Relaxed structures: I4/mcm SrS2(100) on Fm-3m SnTe(100)

3 cells of SrS2(100) on 7 of SnTe(100), with [01-1] along [01-3]; the film is strained by +2.8% and −2.1% in the plane and −0.5% along its normal. The learned potential PET-MAD placed the film on the substrate, for up to three pairs of terminations. DFT then relaxed up to 6 Å on each side of the interface, with the rest of the substrate held and the rest of the film rigid, and the same atoms of each slab alone.

The interface (72 S, 49 Sn, 36 Sr and 49 Te atoms), relaxed in r2SCAN+rVV10:
206
Lattice="4.4811 8.9622 0 -13.4432 4.4811 0 0 0 51.84" pbc="T T F"
Te -2.251 2.232 6.779
Te -11.213 6.713 6.779
Te -6.732 6.713 6.779
Te -2.251 6.713 6.779
Te 2.231 6.713 6.779
Te -6.732 11.195 6.779
Te -2.251 11.195 6.779
Sn 0 0.02 6.883
Sn -8.962 4.501 6.883
Sn -4.481 4.501 6.883
Sn 0 4.501 6.883
Sn -8.962 8.982 6.883
Sn -4.481 8.982 6.883
Sn 0 8.982 6.883
Sn -6.73 2.244 9.801
Sn -2.249 2.244 9.801
Sn -11.211 6.725 9.801
Sn -6.73 6.725 9.801
Sn -2.249 6.725 9.801
Sn 2.232 6.725 9.801
Sn -6.73 11.206 9.801
Te -8.978 4.472 9.866
Te -4.497 4.472 9.866
Te -0.016 4.472 9.866
Te -8.978 8.953 9.866
Te -4.497 8.953 9.866
Te -0.016 8.953 9.866
Te 4.465 8.953 9.866
Sn 0 0 13.1
Te -6.722 2.24 13.1
Te -2.241 2.24 13.1
Sn -8.962 4.481 13.1
Sn -4.481 4.481 13.1
Sn 0 4.481 13.1
Te -11.203 6.722 13.1
Te -6.722 6.722 13.1
Te -2.241 6.722 13.1
Te 2.24 6.722 13.1
Sn -8.962 8.962 13.1
Sn -4.481 8.962 13.1
Sn 0 8.962 13.1
Te -6.722 11.203 13.1
Te 0 0 16.269
Sn -6.722 2.24 16.269
Sn -2.241 2.24 16.269
Te -8.962 4.481 16.269
Te -4.481 4.481 16.269
Te 0 4.481 16.269
Sn -11.203 6.722 16.269
Sn -6.722 6.722 16.269
Sn -2.241 6.722 16.269
Sn 2.24 6.722 16.269
Te -8.962 8.962 16.269
Te -4.481 8.962 16.269
Te 0 8.962 16.269
Sn -6.722 11.203 16.269
Sn 0 0 19.437
Te -6.722 2.24 19.437
Te -2.241 2.24 19.437
Sn -8.962 4.481 19.437
Sn -4.481 4.481 19.437
Sn 0 4.481 19.437
Te -11.203 6.722 19.437
Te -6.722 6.722 19.437
Te -2.241 6.722 19.437
Te 2.24 6.722 19.437
Sn -8.962 8.962 19.437
Sn -4.481 8.962 19.437
Sn 0 8.962 19.437
Te -6.722 11.203 19.437
Te -0.002 4.527 22.54
Te 0 0.047 22.609
Te -8.96 4.49 22.58
Sn -11.214 6.744 22.586
Sn -6.662 6.673 22.613
Sn 2.212 6.742 22.575
Te -8.937 8.971 22.608
Te -4.485 8.962 22.639
Sn -6.665 11.163 22.584
Sn -2.268 2.282 22.653
Te -4.485 4.492 22.684
Sn -2.276 6.749 22.685
Te 0.013 8.989 22.662
Sn -2.269 11.159 22.691
Te -11.207 6.754 25.527
Te -6.849 11.18 25.549
Te 2.393 6.754 25.58
Sn -9.043 8.773 25.563
Sn -8.908 13.423 25.57
Sn -9.291 4.315 25.652
Sn 0.149 4.567 25.665
Te -2.061 2.404 25.886
Te -6.977 6.569 25.904
Sn 0.294 8.878 25.939
Te -2.441 11.16 25.877
Sn -4.634 4.113 26.115
Te -1.965 6.837 26.087
Sn -4.997 8.591 26.527
S -4.942 2.547 28.383
S 0.764 3.962 28.396
S -10.122 4.943 28.386
S -4.303 6.633 28.435
S 1.59 8.206 28.445
S -6.483 9.662 28.537
Sr -9.178 11.216 28.935
Sr -2.321 9.024 29.012
Sr -0.94 1.565 29.098
Sr -7.564 3.745 29.128
Sr -8.458 7.401 29.1
Sr -1.713 5.336 29.18
S -11.765 4.591 29.683
S -11.041 8.87 29.664
S -5.817 6.192 29.84
S -4.947 10.234 29.847
S -3.48 2.942 29.861
S 0.168 7.758 29.921
S 3.262 8.439 31.305
S -8.137 9.52 31.277
S -0.583 3.589 31.374
S -8.732 5.42 31.358
S -2.762 7.017 31.382
S -2.066 11.039 31.364
Sr 1.33 6.017 32.12
Sr -11.389 6.75 32.081
Sr -5.435 8.251 32.1
Sr 0.603 9.777 32.127
Sr -6.171 11.97 32.088
Sr -4.658 4.541 32.158
S -8.782 13.29 32.847
S -1.999 3.227 32.899
S -7.325 5.819 32.883
S -1.317 7.331 32.89
S -9.505 9.184 32.858
S -3.507 10.691 32.87
S -5.02 2.468 34.415
S 0.955 3.962 34.415
S -10.281 5.086 34.411
S -4.306 6.579 34.411
S 1.668 8.073 34.411
S -6.514 9.936 34.415
Sr -7.65 3.778 35.143
Sr -1.676 5.272 35.143
Sr -9.144 11.247 35.143
Sr -0.924 1.535 35.151
Sr -8.393 7.51 35.151
Sr -2.418 9.003 35.151
S -3.55 2.843 35.88
S -11.743 4.708 35.886
S -5.768 6.202 35.886
S 0.207 7.696 35.886
S -11.019 8.817 35.88
S -5.044 10.311 35.88
S -0.572 3.592 37.449
S -8.041 9.567 37.449
S -2.066 11.06 37.449
S -8.754 5.455 37.453
S -2.78 6.949 37.453
S 3.195 8.443 37.453
Sr -4.658 4.522 38.188
Sr 1.316 6.016 38.188
Sr -11.385 6.766 38.181
Sr -5.41 8.259 38.181
Sr 0.565 9.753 38.181
Sr -6.152 11.991 38.188
S -2.034 3.215 38.923
S -7.284 5.83 38.918
S -1.31 7.324 38.918
S -9.502 9.189 38.923
S -3.528 10.683 38.923
S -8.778 13.298 38.918
S -5.042 2.461 40.447
S 0.933 3.955 40.447
S -10.254 5.096 40.446
S -4.28 6.589 40.446
S 1.695 8.083 40.446
S -6.536 9.93 40.447
Sr -7.648 3.776 41.248
Sr -1.673 5.27 41.248
Sr -9.142 11.245 41.248
Sr -0.923 1.535 41.252
Sr -8.392 7.51 41.252
Sr -2.417 9.004 41.252
S -3.607 2.825 41.947
S -11.076 8.799 41.947
S -5.101 10.293 41.947
S -11.687 4.729 41.951
S -5.712 6.222 41.951
S 0.263 7.716 41.951
S -0.657 3.568 43.625
S -8.663 5.478 43.626
S -2.689 6.972 43.626
S 3.286 8.466 43.626
S -8.125 9.543 43.625
S -2.151 11.036 43.625
Sr -4.658 4.522 44.157
Sr 1.317 6.016 44.157
Sr -11.381 6.765 44.156
Sr -5.406 8.259 44.156
Sr 0.568 9.753 44.156
Sr -6.151 11.991 44.157
S -2.163 3.147 45.045
S -13.126 4.403 45.043
S -7.151 5.897 45.043
S -1.177 7.391 45.043
S -9.631 9.121 45.045
S -3.657 10.615 45.045

The strained slab of I4/mcm SrS2(100) alone (72 S and 36 Sr atoms), relaxed in r2SCAN+rVV10:
108
Lattice="4.4811 8.9622 0 -13.4432 4.4811 0 0 0 30.24" pbc="T T F"
S -5.163 2.408 6.753
S 0.812 3.901 6.753
S -10.14 5.165 6.753
S -4.165 6.658 6.753
S 1.809 8.152 6.753
S -6.657 9.876 6.753
Sr -0.931 1.546 7.644
Sr -7.651 3.787 7.641
Sr -1.676 5.282 7.641
Sr -8.399 7.521 7.644
Sr -2.424 9.015 7.644
Sr -9.145 11.256 7.641
S -3.639 2.838 8.165
S -11.664 4.737 8.166
S -5.689 6.231 8.165
S 0.285 7.724 8.166
S -11.107 8.813 8.165
S -5.133 10.306 8.165
S -0.632 3.579 9.836
S -8.698 5.489 9.837
S -2.724 6.982 9.836
S 3.251 8.476 9.837
S -8.101 9.553 9.836
S -2.126 11.047 9.836
Sr -4.665 4.533 10.535
Sr 1.31 6.026 10.536
Sr -11.387 6.775 10.525
Sr -5.412 8.269 10.525
Sr 0.563 9.763 10.525
Sr -6.159 12.001 10.536
S -2.058 3.217 11.345
S -7.269 5.851 11.342
S -1.295 7.345 11.342
S -9.527 9.192 11.345
S -3.552 10.686 11.345
S -8.763 13.32 11.342
S -5.024 2.478 12.87
S 0.951 3.972 12.87
S -10.285 5.096 12.866
S -4.31 6.589 12.866
S 1.665 8.083 12.866
S -6.517 9.947 12.87
Sr -0.928 1.545 13.606
Sr -7.654 3.788 13.598
Sr -1.679 5.282 13.598
Sr -8.396 7.52 13.606
Sr -2.421 9.014 13.606
Sr -9.148 11.257 13.598
S -3.554 2.853 14.335
S -11.746 4.718 14.34
S -5.771 6.212 14.34
S 0.203 7.706 14.34
S -11.022 8.827 14.335
S -5.047 10.321 14.335
S -0.576 3.602 15.903
S -8.758 5.465 15.907
S -2.783 6.959 15.907
S 3.192 8.453 15.907
S -8.044 9.577 15.903
S -2.069 11.07 15.903
Sr -4.662 4.532 16.643
Sr 1.313 6.026 16.643
Sr -11.388 6.776 16.635
Sr -5.413 8.269 16.635
Sr 0.561 9.763 16.635
Sr -6.156 12.001 16.643
S -2.037 3.225 17.378
S -7.288 5.84 17.372
S -1.313 7.334 17.372
S -9.506 9.199 17.378
S -3.531 10.693 17.378
S -8.782 13.309 17.372
S -5.046 2.471 18.901
S 0.929 3.965 18.901
S -10.258 5.106 18.901
S -4.283 6.6 18.901
S 1.692 8.093 18.901
S -6.539 9.94 18.901
Sr -0.927 1.545 19.707
Sr -7.652 3.786 19.703
Sr -1.677 5.28 19.703
Sr -8.395 7.52 19.707
Sr -2.421 9.014 19.707
Sr -9.145 11.255 19.703
S -3.611 2.835 20.402
S -11.69 4.739 20.406
S -5.715 6.233 20.406
S 0.259 7.726 20.406
S -11.079 8.809 20.402
S -5.104 10.303 20.402
S -0.66 3.578 22.079
S -8.667 5.489 22.081
S -2.692 6.982 22.081
S 3.283 8.476 22.081
S -8.129 9.553 22.079
S -2.154 11.046 22.079
Sr -4.661 4.532 22.612
Sr 1.314 6.026 22.612
Sr -11.385 6.775 22.611
Sr -5.41 8.269 22.611
Sr 0.565 9.763 22.611
Sr -6.155 12.001 22.612
S -2.166 3.157 23.5
S -13.13 4.413 23.498
S -7.155 5.907 23.498
S -1.18 7.401 23.498
S -9.635 9.132 23.5
S -3.66 10.625 23.5
